Relaxed crystal structures

Cs2Ni3S4 (Fddd), relaxed in r2SCAN+rVV10:
{"group": "Fddd", "origin": 2, "cell": {"a": 5.797, "b": 10.156, "c": 28.818}, "sites": [["Cs", "16g", 0.125, 0.125, 0.5428], ["Ni", "8a", 0.125, 0.125, 0.125], ["Ni", "16g", 0.125, 0.125, 0.3749], ["S", "32h", 0.1243, 0.291, 0.0757]]}

Ba2ThSe6 (I41/amd), no spin, relaxed in r2SCAN+rVV10:
{"group": "I4_1/amd", "origin": 2, "cell": {"a": 5.735, "c": 32.494}, "sites": [["Ba", "8e", 0, 0.25, 0.3073], ["Th", "4a", 0, 0.75, 0.125], ["Se", "8e", 0, 0.25, 0.1111], ["Se", "16h", 0, 0.0424, 0.7895]]}

Ba2ThS6 (I41/amd), relaxed in r2SCAN+rVV10:
{"group": "I4_1/amd", "origin": 2, "cell": {"a": 5.478, "c": 31.491}, "sites": [["Ba", "8e", 0, 0.25, 0.3064], ["Th", "4a", 0, 0.75, 0.125], ["S", "8e", 0, 0.25, 0.1118], ["S", "16h", 0, 0.0594, 0.7892]]}

Ca2ThSe6 (I41/amd), no spin, relaxed in r2SCAN+rVV10:
{"group": "I4_1/amd", "origin": 2, "cell": {"a": 5.434, "c": 31.951}, "sites": [["Ca", "8e", 0, 0.25, 0.3003], ["Th", "4a", 0, 0.75, 0.125], ["Se", "8e", 0, 0.25, 0.0996], ["Se", "16h", 0, 0.0082, 0.7873]]}

Ba2Cu2NiS4 (Fddd), relaxed in r2SCAN+rVV10:
{"group": "Fddd", "origin": 2, "cell": {"a": 5.587, "b": 10.181, "c": 26.791}, "sites": [["Ba", "16g", 0.125, 0.125, 0.5448], ["Ni", "8a", 0.125, 0.125, 0.125], ["Cu", "16g", 0.125, 0.125, 0.3741], ["S", "32h", 0.1196, 0.284, 0.0635]]}

Ba2Cu2MgS4 (Fddd), relaxed in r2SCAN+rVV10:
{"group": "Fddd", "origin": 2, "cell": {"a": 5.696, "b": 10.235, "c": 27.706}, "sites": [["Ba", "16g", 0.125, 0.125, 0.5405], ["Mg", "8a", 0.125, 0.125, 0.125], ["Cu", "16g", 0.125, 0.125, 0.3745], ["S", "32h", 0.1187, 0.2916, 0.0618]]}

Ba2Cu2ZnSe4 (Fddd), relaxed in r2SCAN+rVV10:
{"group": "Fddd", "origin": 2, "cell": {"a": 4.412, "b": 14.699, "c": 29.875}, "sites": [["Ba", "16g", 0.125, 0.125, 0.5168], ["Zn", "8a", 0.125, 0.125, 0.125], ["Cu", "16g", 0.125, 0.125, 0.4005], ["Se", "32h", 0.1214, 0.2518, 0.0666]]}

Ba2ThSe6 (I41/amd), relaxed in r2SCAN+rVV10:
{"group": "I4_1/amd", "origin": 2, "cell": {"a": 5.735, "c": 32.494}, "sites": [["Ba", "8e", 0, 0.25, 0.3073], ["Th", "4a", 0, 0.75, 0.125], ["Se", "8e", 0, 0.25, 0.1111], ["Se", "16h", 0, 0.0423, 0.7895]]}
